Relaxed crystal structures

Sc4SbTe3 (Cmmm), relaxed in r2SCAN+rVV10:
{"group": "Cmmm", "cell": {"a": 8.311, "b": 11.746, "c": 4.145}, "sites": [["Sc", "4g", 0.2609, 0, 0], ["Sc", "4j", 0, 0.2569, 0.5], ["Sb", "2c", 0.5, 0, 0.5], ["Te", "2d", 0, 0, 0.5], ["Te", "4e", 0.25, 0.25, 0]]}

Sc4SbTe4 (I4/m), relaxed in r2SCAN+rVV10:
{"group": "I4/m", "cell": {"a": 9.177, "c": 5.897}, "sites": [["Sc", "8h", 0.2079, 0.4048, 0], ["Sb", "2b", 0, 0, 0.5], ["Te", "8h", 0.0967, 0.7037, 0]]}
